Relaxed surfaces of CuBe3 (P63/mmc)

Miller indices refer to the conventional cell with roughly a = 4.7 Å, c = 3.7 Å. A slab's termination, or an adsorbate's site, needn't be the most stable one. Unless it was free, the lattice is the bulk crystal's, which may come from another functional.

A (10-10) slab (18 Be and 6 Cu atoms), relaxed in r2SCAN:
24
Lattice="3.7474 0 0 0 4.6576 0 0 0 24.8962" pbc="T T F"
Cu 2.811 0 7.219
Be 2.811 2.329 7.255
Be 0.937 1.201 7.748
Be 0.937 3.457 7.748
Be 2.811 1.173 9.134
Be 2.811 3.484 9.134
Be 0.937 2.329 9.738
Cu 0.937 0 9.762
Be 2.811 0 11.144
Cu 2.811 2.329 11.158
Be 0.937 1.14 11.763
Be 0.937 3.517 11.763
Be 2.811 1.14 13.133
Be 2.811 3.517 13.133
Cu 0.937 2.329 13.738
Be 0.937 0 13.753
Cu 2.811 0 15.134
Be 2.811 2.329 15.158
Be 0.937 1.173 15.762
Be 0.937 3.484 15.762
Be 2.811 1.201 17.148
Be 2.811 3.457 17.148
Be 0.937 2.329 17.642
Cu 0.937 0 17.677

A (10-10) slab (18 Be and 6 Cu atoms), relaxed in r2SCAN:
24
Lattice="3.7474 0 0 0 4.6576 0 0 0 24.917" pbc="T T F"
Be 2.811 1.173 7.238
Be 2.811 3.485 7.238
Be 0.937 0 7.713
Cu 0.937 2.329 7.752
Cu 2.811 0 9.184
Be 2.811 2.329 9.166
Be 0.937 1.186 9.78
Be 0.937 3.471 9.78
Be 2.811 1.186 11.154
Be 2.811 3.471 11.154
Be 0.937 2.329 11.748
Cu 0.937 0 11.766
Be 2.811 0 13.169
Cu 2.811 2.329 13.151
Be 0.937 1.142 13.763
Be 0.937 3.515 13.763
Be 2.811 1.142 15.137
Be 2.811 3.515 15.137
Cu 0.937 2.329 15.733
Be 0.937 0 15.751
Cu 2.811 0 17.165
Be 2.811 2.329 17.204
Be 0.937 1.156 17.679
Be 0.937 3.502 17.679

A (0001) slab (18 Be and 6 Cu atoms), relaxed in r2SCAN:
24
Lattice="4.6576 0 0 -2.3288 4.0336 0 0 0 23.5085" pbc="T T F"
Be 1.137 0.656 7.051
Be 3.521 0.656 7.051
Cu 0 2.689 7.08
Be 2.329 2.721 7.051
Cu 2.329 1.345 8.939
Be 0 1.32 8.951
Be -1.186 3.374 8.951
Be 1.186 3.374 8.951
Be 1.147 0.662 10.82
Be 3.51 0.662 10.82
Cu 0 2.689 10.82
Be 2.329 2.709 10.82
Be 0 1.325 12.689
Cu 2.329 1.345 12.688
Be -1.181 3.371 12.689
Be 1.181 3.371 12.689
Be 1.143 0.66 14.557
Be 3.515 0.66 14.557
Cu 0 2.689 14.57
Be 2.329 2.714 14.557
Cu 2.329 1.345 16.429
Be 0 1.313 16.458
Be -1.192 3.377 16.458
Be 1.192 3.377 16.458

A (20-21) slab (36 Be and 12 Cu atoms), relaxed in r2SCAN:
48
Lattice="4.6576 0 0 2.3288 8.5113 0 0 0 23.3522" pbc="T T F"
Cu 2.329 0.179 7.158
Be 4.658 0.235 7.193
Be 3.524 4.493 7.203
Be 5.792 4.493 7.203
Be 1.141 2.142 7.403
Be 3.516 2.142 7.403
Cu 2.329 6.423 7.375
Be 4.658 6.367 7.427
Cu 2.329 3.471 8.837
Be 4.658 3.481 8.837
Be 3.507 7.712 8.867
Be 5.809 7.712 8.867
Be 2.329 1.174 9.21
Be 3.506 5.448 9.206
Be 5.809 5.448 9.206
Cu 4.658 1.171 9.255
Be 1.197 2.545 10.631
Be 3.461 2.545 10.631
Cu 2.329 6.797 10.631
Be 4.658 6.802 10.604
Be 1.191 0.227 10.964
Be 3.467 0.227 10.964
Be 2.329 4.475 10.965
Cu 4.658 4.478 10.997
Be 2.329 1.601 12.387
Cu 4.658 1.598 12.355
Be 3.467 5.849 12.388
Be 5.848 5.849 12.388
Be 1.197 3.531 12.721
Be 3.461 3.531 12.721
Be 2.329 7.786 12.748
Cu 4.658 7.791 12.721
Be 1.151 0.629 14.146
Be 3.506 0.629 14.146
Be 2.329 4.903 14.142
Cu 4.658 4.905 14.097
Cu 2.329 2.606 14.516
Be 4.658 2.596 14.516
Be 3.48 6.875 14.485
Be 5.835 6.875 14.485
Be 1.141 3.935 15.949
Be 3.516 3.935 15.949
Be 2.329 8.221 15.925
Cu 4.658 8.164 15.977
Be 1.134 1.584 16.149
Be 3.524 1.584 16.149
Be 4.658 5.841 16.159
Cu 2.329 5.897 16.194

A (30-31) slab (54 Be and 18 Cu atoms), relaxed in r2SCAN:
72
Lattice="4.6576 0 0 2.3288 11.9439 0 0 0 24.8971" pbc="T T F"
Be 2.333 1.705 7.237
Cu 4.66 1.72 7.212
Be 3.545 11.775 7.186
Be 5.774 11.773 7.187
Be 3.524 9.475 7.733
Be 5.799 9.477 7.732
Cu 2.333 7.494 7.769
Be 4.664 7.558 7.79
Cu 4.66 5.293 8.322
Be 1.187 3.289 8.367
Be 3.477 3.29 8.367
Be 2.331 5.25 8.411
Cu 2.331 11.013 8.936
Be 4.66 11.033 8.95
Be 1.184 1.085 9.051
Be 3.479 1.085 9.052
Be 3.484 6.787 9.608
Be 5.838 6.788 9.609
Be 2.33 8.783 9.648
Cu 4.66 8.781 9.694
Be 2.332 2.615 10.236
Be 1.173 4.573 10.247
Be 3.485 4.573 10.247
Cu 4.66 2.606 10.27
Be 4.658 0.365 10.911
Be 3.465 10.343 10.854
Be 5.853 10.343 10.852
Cu 2.33 0.372 10.956
Be 2.331 6.119 11.438
Cu 4.659 6.128 11.475
Be 3.466 8.103 11.535
Be 5.85 8.103 11.534
Be 1.133 1.928 12.13
Be 3.526 1.929 12.129
Cu 2.328 3.889 12.176
Be 4.656 3.894 12.174
Be 2.33 9.655 12.723
Cu 4.658 9.66 12.722
Be 3.461 11.62 12.768
Be 5.853 11.621 12.767
Be 1.136 5.446 13.363
Be 3.52 5.447 13.362
Cu 2.327 7.421 13.422
Be 4.656 7.43 13.459
Cu 2.328 1.234 13.941
Be 4.657 1.241 13.986
Be 1.133 3.206 14.045
Be 3.521 3.207 14.044
Be 3.501 8.977 14.65
Be 5.814 8.977 14.65
Cu 2.326 10.944 14.628
Be 4.655 10.934 14.661
Cu 2.326 4.769 15.204
Be 4.656 4.767 15.249
Be 3.502 6.762 15.289
Be 5.806 6.762 15.288
Be 1.178 0.521 15.845
Be 3.474 0.52 15.846
Be 2.326 2.516 15.947
Cu 4.655 2.537 15.961
Be 4.656 8.3 16.486
Be 3.51 10.259 16.53
Be 5.8 10.26 16.531
Cu 2.326 8.256 16.575
Be 2.322 5.991 17.107
Cu 4.653 6.055 17.129
Be 1.188 4.073 17.166
Be 3.463 4.075 17.165
Be 1.212 1.777 17.71
Be 3.441 1.775 17.711
Cu 2.326 11.829 17.685
Be 4.653 11.845 17.66

A (10-10) slab with Cl added as an adsorbate (72 Be, 1 Cl and 24 Cu atoms), relaxed in r2SCAN with the first 48 atoms held:
97
Lattice="7.4948 4.6576 0 -7.4948 4.6576 0 0 0 24.8962" pbc="T T F"
Be -0.937 2.329 6.005
Be 2.811 2.329 6.005
Cu -4.684 4.658 5.969
Cu -0.937 4.658 5.969
Cu 2.811 4.658 5.969
Cu 6.558 4.658 5.969
Be -0.937 6.986 6.005
Be 2.811 6.986 6.005
Be 0.937 1.201 6.498
Be -2.811 3.457 6.498
Be 0.937 3.457 6.498
Be 4.684 3.457 6.498
Be -2.811 5.859 6.498
Be 0.937 5.859 6.498
Be 4.684 5.859 6.498
Be 0.937 8.114 6.498
Be -0.937 1.173 7.884
Be -4.684 3.484 7.884
Be -0.937 3.484 7.884
Be 2.811 3.484 7.884
Be -4.684 5.831 7.884
Be -0.937 5.831 7.884
Be 2.811 5.831 7.884
Be -0.937 8.142 7.884
Be -2.811 2.329 8.488
Be 0.937 2.329 8.488
Cu -6.558 4.658 8.512
Cu -2.811 4.658 8.512
Cu 0.937 4.658 8.512
Cu 4.684 4.658 8.512
Be -2.811 6.986 8.488
Be 0.937 6.986 8.488
Cu -0.937 2.329 9.908
Cu 2.811 2.329 9.908
Be -4.684 4.658 9.894
Be -0.937 4.658 9.894
Be 2.811 4.658 9.894
Be 6.558 4.658 9.894
Cu -0.937 6.986 9.908
Cu 2.811 6.986 9.908
Be 0.937 1.14 10.513
Be -2.811 3.517 10.513
Be 0.937 3.517 10.513
Be 4.684 3.517 10.513
Be -2.811 5.798 10.513
Be 0.937 5.798 10.513
Be 4.684 5.798 10.513
Be 0.937 8.175 10.513
Be -0.94 1.137 11.875
Be -4.677 3.518 11.894
Be -0.944 3.518 11.894
Be 2.81 3.516 11.87
Be -4.682 5.802 11.879
Be -0.939 5.802 11.879
Be 2.814 5.795 11.875
Be -0.936 8.174 11.87
Cu -2.811 2.32 12.522
Cu 0.929 2.33 12.496
Be 4.684 4.65 12.532
Be -6.551 4.66 12.509
Be -2.811 4.659 12.517
Be 0.93 4.66 12.509
Cu -2.811 6.989 12.55
Cu 0.944 6.987 12.496
Be -0.949 2.325 13.941
Be 2.798 2.333 13.907
Cu -4.664 4.672 13.897
Cu -0.958 4.672 13.897
Cu 2.806 4.659 13.866
Cu 6.563 4.659 13.866
Be -0.925 6.99 13.907
Be 2.822 6.983 13.941
Be 0.935 1.174 14.524
Be 0.917 3.494 14.52
Be 0.939 5.832 14.524
Be 0.957 8.152 14.52
Be -2.811 3.479 14.553
Be 4.684 3.478 14.645
Be 4.684 5.77 14.609
Be -2.811 5.892 14.628
Be 2.778 3.484 15.846
Be -0.904 8.142 15.846
Be -0.929 1.188 15.905
Be -4.678 3.473 15.914
Be -0.943 3.473 15.914
Be 2.802 5.845 15.905
Be -4.694 5.869 15.903
Be -0.927 5.869 15.903
Be -2.811 2.336 16.442
Be 0.946 2.337 16.412
Be 0.928 6.995 16.412
Cu -6.551 4.666 16.456
Cu -2.811 4.657 16.468
Cu 0.93 4.666 16.456
Cu 4.684 4.688 16.606
Be -2.811 7.007 16.739
Cl 4.684 3.245 18.52

A (10-10) slab with Cl added as an adsorbate (72 Be, 1 Cl and 24 Cu atoms), relaxed in r2SCAN with the first 48 atoms held:
97
Lattice="7.4948 4.6576 0 -7.4948 4.6576 0 0 0 24.8962" pbc="T T F"
Be -0.937 2.329 6.005
Be 2.811 2.329 6.005
Cu -4.684 4.658 5.969
Cu -0.937 4.658 5.969
Cu 2.811 4.658 5.969
Cu 6.558 4.658 5.969
Be -0.937 6.986 6.005
Be 2.811 6.986 6.005
Be 0.937 1.201 6.498
Be -2.811 3.457 6.498
Be 0.937 3.457 6.498
Be 4.684 3.457 6.498
Be -2.811 5.859 6.498
Be 0.937 5.859 6.498
Be 4.684 5.859 6.498
Be 0.937 8.114 6.498
Be -0.937 1.173 7.884
Be -4.684 3.484 7.884
Be -0.937 3.484 7.884
Be 2.811 3.484 7.884
Be -4.684 5.831 7.884
Be -0.937 5.831 7.884
Be 2.811 5.831 7.884
Be -0.937 8.142 7.884
Be -2.811 2.329 8.488
Be 0.937 2.329 8.488
Cu -6.558 4.658 8.512
Cu -2.811 4.658 8.512
Cu 0.937 4.658 8.512
Cu 4.684 4.658 8.512
Be -2.811 6.986 8.488
Be 0.937 6.986 8.488
Cu -0.937 2.329 9.908
Cu 2.811 2.329 9.908
Be -4.684 4.658 9.894
Be -0.937 4.658 9.894
Be 2.811 4.658 9.894
Be 6.558 4.658 9.894
Cu -0.937 6.986 9.908
Cu 2.811 6.986 9.908
Be 0.937 1.14 10.513
Be -2.811 3.517 10.513
Be 0.937 3.517 10.513
Be 4.684 3.517 10.513
Be -2.811 5.798 10.513
Be 0.937 5.798 10.513
Be 4.684 5.798 10.513
Be 0.937 8.175 10.513
Be -0.938 1.145 11.875
Be -4.683 3.513 11.875
Be -0.938 3.513 11.875
Be 2.814 3.521 11.885
Be -4.68 5.794 11.885
Be -0.941 5.794 11.885
Be 2.812 5.802 11.875
Be -0.941 8.178 11.885
Cu 0.943 2.329 12.502
Be -6.558 4.658 12.508
Be -2.811 4.652 12.52
Be 0.937 4.658 12.508
Be 4.684 4.663 12.52
Cu -2.811 6.986 12.516
Cu 0.931 6.986 12.502
Cu -2.811 2.329 12.555
Be -0.924 2.329 13.917
Be 2.821 2.329 13.943
Cu -4.676 4.651 13.878
Cu -0.945 4.651 13.878
Cu 2.819 4.664 13.878
Cu 6.55 4.664 13.878
Be -0.948 6.986 13.943
Be 2.798 6.986 13.917
Be 0.949 1.164 14.527
Be 0.949 3.494 14.527
Be 0.925 5.822 14.527
Be 0.925 8.151 14.527
Be -2.811 3.447 14.645
Be 4.684 3.503 14.554
Be -2.811 5.812 14.554
Be 4.684 5.868 14.645
Be -0.916 1.18 15.878
Be -4.705 3.477 15.878
Be -0.916 3.477 15.878
Be 2.809 3.478 15.911
Be -4.685 5.837 15.911
Be -0.936 5.837 15.911
Be 2.79 5.838 15.878
Be -0.936 8.135 15.911
Be 0.93 2.329 16.413
Be -2.811 6.986 16.426
Be 0.944 6.986 16.413
Cu 4.684 4.638 16.494
Cu -6.558 4.658 16.468
Cu -2.811 4.677 16.494
Cu 0.937 4.658 16.468
Be -2.811 2.329 16.782
Cl -2.811 2.329 18.695

A (10-10) slab with OH added as an adsorbate (72 Be, 24 Cu, 1 H and 1 O atoms), relaxed in r2SCAN with the first 48 atoms held:
98
Lattice="7.4948 4.6576 0 -7.4948 4.6576 0 0 0 24.8962" pbc="T T F"
Be -0.937 2.329 6.005
Be 2.811 2.329 6.005
Cu -4.684 4.658 5.969
Cu -0.937 4.658 5.969
Cu 2.811 4.658 5.969
Cu 6.558 4.658 5.969
Be -0.937 6.986 6.005
Be 2.811 6.986 6.005
Be 0.937 1.201 6.498
Be -2.811 3.457 6.498
Be 0.937 3.457 6.498
Be 4.684 3.457 6.498
Be -2.811 5.859 6.498
Be 0.937 5.859 6.498
Be 4.684 5.859 6.498
Be 0.937 8.114 6.498
Be -0.937 1.173 7.884
Be -4.684 3.484 7.884
Be -0.937 3.484 7.884
Be 2.811 3.484 7.884
Be -4.684 5.831 7.884
Be -0.937 5.831 7.884
Be 2.811 5.831 7.884
Be -0.937 8.142 7.884
Be -2.811 2.329 8.488
Be 0.937 2.329 8.488
Cu -6.558 4.658 8.512
Cu -2.811 4.658 8.512
Cu 0.937 4.658 8.512
Cu 4.684 4.658 8.512
Be -2.811 6.986 8.488
Be 0.937 6.986 8.488
Cu -0.937 2.329 9.908
Cu 2.811 2.329 9.908
Be -4.684 4.658 9.894
Be -0.937 4.658 9.894
Be 2.811 4.658 9.894
Be 6.558 4.658 9.894
Cu -0.937 6.986 9.908
Cu 2.811 6.986 9.908
Be 0.937 1.14 10.513
Be -2.811 3.517 10.513
Be 0.937 3.517 10.513
Be 4.684 3.517 10.513
Be -2.811 5.798 10.513
Be 0.937 5.798 10.513
Be 4.684 5.798 10.513
Be 0.937 8.175 10.513
Be -0.933 1.145 11.888
Be -4.683 3.517 11.89
Be -0.933 3.513 11.888
Be 2.815 3.516 11.879
Be -4.68 5.799 11.879
Be -0.942 5.796 11.883
Be 2.812 5.799 11.89
Be -0.942 8.177 11.883
Cu -2.802 2.329 12.505
Cu 0.944 2.329 12.505
Be 0.93 4.647 12.507
Be -6.565 4.668 12.507
Be -2.809 4.654 12.516
Be 4.686 4.661 12.516
Cu -2.809 6.986 12.498
Cu 0.926 6.986 12.483
Be -0.934 2.329 13.944
Be 2.825 2.329 13.901
Cu -4.697 4.663 13.886
Cu -0.937 4.657 13.898
Cu 2.798 4.652 13.886
Cu 6.558 4.658 13.898
Be -0.949 6.986 13.95
Be 2.815 6.986 13.928
Be 0.934 1.197 14.537
Be -2.814 3.486 14.527
Be 0.934 3.46 14.537
Be 4.676 3.483 14.508
Be -2.819 5.833 14.508
Be 0.919 5.842 14.47
Be 4.681 5.829 14.527
Be 0.919 8.13 14.47
Be -4.735 3.465 15.874
Be 2.795 3.463 15.893
Be -0.971 5.843 15.935
Be -4.7 5.852 15.893
Be 2.759 5.85 15.874
Be -0.971 8.13 15.935
Be -0.986 1.143 16.003
Be -0.986 3.515 16.003
Be -3.027 2.329 16.328
Cu -6.53 4.604 16.362
Cu -2.871 4.653 16.43
Cu 0.965 4.711 16.362
Cu 4.624 4.662 16.43
Be -2.859 6.986 16.398
Be 0.906 6.986 16.372
Be 1.002 2.329 16.483
O -0.506 2.329 17.147
H -0.813 2.329 18.059

A (10-10) slab with OH added as an adsorbate (72 Be, 24 Cu, 1 H and 1 O atoms), relaxed in r2SCAN with the first 48 atoms held:
98
Lattice="7.4948 4.6576 0 -7.4948 4.6576 0 0 0 24.8962" pbc="T T F"
Be -0.937 2.329 6.005
Be 2.811 2.329 6.005
Cu -4.684 4.658 5.969
Cu -0.937 4.658 5.969
Cu 2.811 4.658 5.969
Cu 6.558 4.658 5.969
Be -0.937 6.986 6.005
Be 2.811 6.986 6.005
Be 0.937 1.201 6.498
Be -2.811 3.457 6.498
Be 0.937 3.457 6.498
Be 4.684 3.457 6.498
Be -2.811 5.859 6.498
Be 0.937 5.859 6.498
Be 4.684 5.859 6.498
Be 0.937 8.114 6.498
Be -0.937 1.173 7.884
Be -4.684 3.484 7.884
Be -0.937 3.484 7.884
Be 2.811 3.484 7.884
Be -4.684 5.831 7.884
Be -0.937 5.831 7.884
Be 2.811 5.831 7.884
Be -0.937 8.142 7.884
Be -2.811 2.329 8.488
Be 0.937 2.329 8.488
Cu -6.558 4.658 8.512
Cu -2.811 4.658 8.512
Cu 0.937 4.658 8.512
Cu 4.684 4.658 8.512
Be -2.811 6.986 8.488
Be 0.937 6.986 8.488
Cu -0.937 2.329 9.908
Cu 2.811 2.329 9.908
Be -4.684 4.658 9.894
Be -0.937 4.658 9.894
Be 2.811 4.658 9.894
Be 6.558 4.658 9.894
Cu -0.937 6.986 9.908
Cu 2.811 6.986 9.908
Be 0.937 1.14 10.513
Be -2.811 3.517 10.513
Be 0.937 3.517 10.513
Be 4.684 3.517 10.513
Be -2.811 5.798 10.513
Be 0.937 5.798 10.513
Be 4.684 5.798 10.513
Be 0.937 8.175 10.513
Be -0.937 1.136 11.884
Be -4.681 3.509 11.877
Be -0.93 3.512 11.866
Be 2.805 3.517 11.9
Be -4.683 5.793 11.877
Be -0.939 5.8 11.881
Be 2.815 5.788 11.894
Be -0.938 8.172 11.899
Cu -2.806 2.335 12.486
Cu 0.944 2.321 12.523
Be -2.807 4.649 12.484
Be -6.55 4.658 12.502
Be 0.947 4.652 12.52
Be 4.684 4.662 12.527
Cu -2.824 6.987 12.514
Cu 0.946 6.986 12.493
Cu -0.936 4.649 13.846
Be -0.949 2.325 13.892
Cu -4.68 4.645 13.853
Cu 2.816 4.629 13.943
Cu 6.588 4.665 13.904
Be -0.914 6.978 13.93
Be 2.819 6.969 13.918
Be 2.81 2.32 13.993
Be -2.809 3.489 14.522
Be 0.908 3.476 14.544
Be 4.722 3.482 14.526
Be -2.781 5.791 14.493
Be 0.949 5.807 14.521
Be 4.694 5.845 14.502
Be 0.961 8.13 14.515
Be 0.965 1.209 14.574
Be -0.945 3.463 15.843
Be -4.608 5.715 15.842
Be -0.919 1.197 15.901
Be -4.652 3.461 15.912
Be -0.922 5.842 15.866
Be 2.851 5.89 15.895
Be -0.894 8.112 15.906
Be 2.842 3.458 16.084
Be -2.765 2.322 16.403
Cu -6.542 4.643 16.427
Cu 4.734 4.653 16.407
Be -2.728 6.953 16.355
Be 0.966 7.004 16.398
Cu -2.766 4.652 16.47
Cu 0.87 4.763 16.471
Be 0.889 2.291 16.556
O 1.893 3.135 17.449
H 2.377 2.823 18.222

A (10-10) slab with OH added as an adsorbate (72 Be, 24 Cu, 1 H and 1 O atoms), relaxed in r2SCAN with the first 48 atoms held:
98
Lattice="7.4948 4.6576 0 -7.4948 4.6576 0 0 0 24.8962" pbc="T T F"
Be -0.937 2.329 6.005
Be 2.811 2.329 6.005
Cu -4.684 4.658 5.969
Cu -0.937 4.658 5.969
Cu 2.811 4.658 5.969
Cu 6.558 4.658 5.969
Be -0.937 6.986 6.005
Be 2.811 6.986 6.005
Be 0.937 1.201 6.498
Be -2.811 3.457 6.498
Be 0.937 3.457 6.498
Be 4.684 3.457 6.498
Be -2.811 5.859 6.498
Be 0.937 5.859 6.498
Be 4.684 5.859 6.498
Be 0.937 8.114 6.498
Be -0.937 1.173 7.884
Be -4.684 3.484 7.884
Be -0.937 3.484 7.884
Be 2.811 3.484 7.884
Be -4.684 5.831 7.884
Be -0.937 5.831 7.884
Be 2.811 5.831 7.884
Be -0.937 8.142 7.884
Be -2.811 2.329 8.488
Be 0.937 2.329 8.488
Cu -6.558 4.658 8.512
Cu -2.811 4.658 8.512
Cu 0.937 4.658 8.512
Cu 4.684 4.658 8.512
Be -2.811 6.986 8.488
Be 0.937 6.986 8.488
Cu -0.937 2.329 9.908
Cu 2.811 2.329 9.908
Be -4.684 4.658 9.894
Be -0.937 4.658 9.894
Be 2.811 4.658 9.894
Be 6.558 4.658 9.894
Cu -0.937 6.986 9.908
Cu 2.811 6.986 9.908
Be 0.937 1.14 10.513
Be -2.811 3.517 10.513
Be 0.937 3.517 10.513
Be 4.684 3.517 10.513
Be -2.811 5.798 10.513
Be 0.937 5.798 10.513
Be 4.684 5.798 10.513
Be 0.937 8.175 10.513
Be -0.934 1.142 11.88
Be -4.691 3.515 11.896
Be -0.937 3.513 11.871
Be 2.81 3.514 11.875
Be -4.686 5.797 11.88
Be -0.933 5.795 11.875
Be 2.807 5.795 11.878
Be -0.929 8.173 11.898
Cu -2.818 2.329 12.49
Cu 0.939 2.326 12.54
Be 0.938 4.65 12.525
Be -6.556 4.655 12.513
Be -2.819 4.658 12.504
Be 4.694 4.662 12.508
Cu -2.804 6.985 12.492
Cu 0.938 6.976 12.516
Be -0.95 2.329 13.897
Be 2.82 2.329 13.915
Cu -4.708 4.67 13.902
Cu -0.947 4.66 13.859
Cu 2.82 4.658 13.871
Cu 6.589 4.671 13.903
Be -0.917 6.981 13.937
Be 2.798 6.981 13.94
Be -2.834 3.49 14.512
Be 4.721 3.491 14.506
Be -2.804 5.829 14.517
Be 4.685 5.835 14.519
Be 0.94 8.124 14.542
Be 0.94 1.251 14.629
Be 0.929 3.482 14.6
Be 0.938 5.758 14.6
Be -0.984 3.481 15.821
Be 2.863 3.488 15.832
Be -0.948 1.215 15.902
Be -4.686 3.467 15.914
Be -0.943 5.836 15.899
Be 2.824 5.841 15.912
Be -4.667 5.864 15.907
Be -0.926 8.122 15.912
Be -2.794 2.337 16.406
Cu -6.556 4.645 16.448
Cu -2.816 4.665 16.449
Cu 4.697 4.661 16.444
Be -2.819 6.993 16.4
Be 0.941 6.989 16.426
Cu 0.929 4.688 16.6
Be 0.904 2.332 16.778
O 1.001 3.207 18.044
H 1.819 3.189 18.547

A (10-10) slab with OH added as an adsorbate (72 Be, 24 Cu, 1 H and 1 O atoms), relaxed in r2SCAN with the first 48 atoms held:
98
Lattice="7.4948 4.6576 0 -7.4948 4.6576 0 0 0 24.8962" pbc="T T F"
Be -0.937 2.329 6.005
Be 2.811 2.329 6.005
Cu -4.684 4.658 5.969
Cu -0.937 4.658 5.969
Cu 2.811 4.658 5.969
Cu 6.558 4.658 5.969
Be -0.937 6.986 6.005
Be 2.811 6.986 6.005
Be 0.937 1.201 6.498
Be -2.811 3.457 6.498
Be 0.937 3.457 6.498
Be 4.684 3.457 6.498
Be -2.811 5.859 6.498
Be 0.937 5.859 6.498
Be 4.684 5.859 6.498
Be 0.937 8.114 6.498
Be -0.937 1.173 7.884
Be -4.684 3.484 7.884
Be -0.937 3.484 7.884
Be 2.811 3.484 7.884
Be -4.684 5.831 7.884
Be -0.937 5.831 7.884
Be 2.811 5.831 7.884
Be -0.937 8.142 7.884
Be -2.811 2.329 8.488
Be 0.937 2.329 8.488
Cu -6.558 4.658 8.512
Cu -2.811 4.658 8.512
Cu 0.937 4.658 8.512
Cu 4.684 4.658 8.512
Be -2.811 6.986 8.488
Be 0.937 6.986 8.488
Cu -0.937 2.329 9.908
Cu 2.811 2.329 9.908
Be -4.684 4.658 9.894
Be -0.937 4.658 9.894
Be 2.811 4.658 9.894
Be 6.558 4.658 9.894
Cu -0.937 6.986 9.908
Cu 2.811 6.986 9.908
Be 0.937 1.14 10.513
Be -2.811 3.517 10.513
Be 0.937 3.517 10.513
Be 4.684 3.517 10.513
Be -2.811 5.798 10.513
Be 0.937 5.798 10.513
Be 4.684 5.798 10.513
Be 0.937 8.175 10.513
Be -0.936 1.145 11.875
Be -4.688 3.52 11.885
Be -0.936 3.513 11.875
Be 2.809 3.513 11.877
Be -4.686 5.802 11.877
Be -0.933 5.795 11.885
Be 2.807 5.795 11.885
Be -0.933 8.178 11.885
Cu -2.817 2.329 12.501
Cu 0.938 2.329 12.55
Be -6.557 4.663 12.517
Be -2.81 4.657 12.507
Be 0.938 4.652 12.517
Be 4.684 4.658 12.507
Cu -2.806 6.986 12.5
Cu 0.938 6.986 12.511
Be -0.95 2.329 13.913
Be 2.822 2.329 13.922
Cu -4.693 4.663 13.88
Cu -0.927 4.651 13.878
Cu 2.802 4.652 13.88
Cu 6.567 4.664 13.878
Be -0.923 6.986 13.94
Be 2.798 6.986 13.944
Be -2.825 3.492 14.524
Be 4.7 3.494 14.52
Be -2.795 5.821 14.52
Be 0.937 5.812 14.543
Be 4.67 5.823 14.524
Be 0.937 8.161 14.543
Be 0.936 1.213 14.634
Be 0.936 3.444 14.634
Be -0.962 1.182 15.871
Be -4.682 3.477 15.914
Be -0.962 3.475 15.871
Be 2.834 3.478 15.877
Be -4.661 5.837 15.877
Be -0.94 5.839 15.908
Be 2.813 5.838 15.914
Be -0.94 8.134 15.908
Be -2.798 2.329 16.411
Be -2.822 6.986 16.401
Be 0.935 6.986 16.412
Cu -6.562 4.63 16.476
Cu -2.811 4.659 16.463
Cu 0.933 4.685 16.476
Cu 4.684 4.656 16.463
Be 0.92 2.329 16.852
O 0.911 2.329 18.333
H 1.721 2.329 18.843
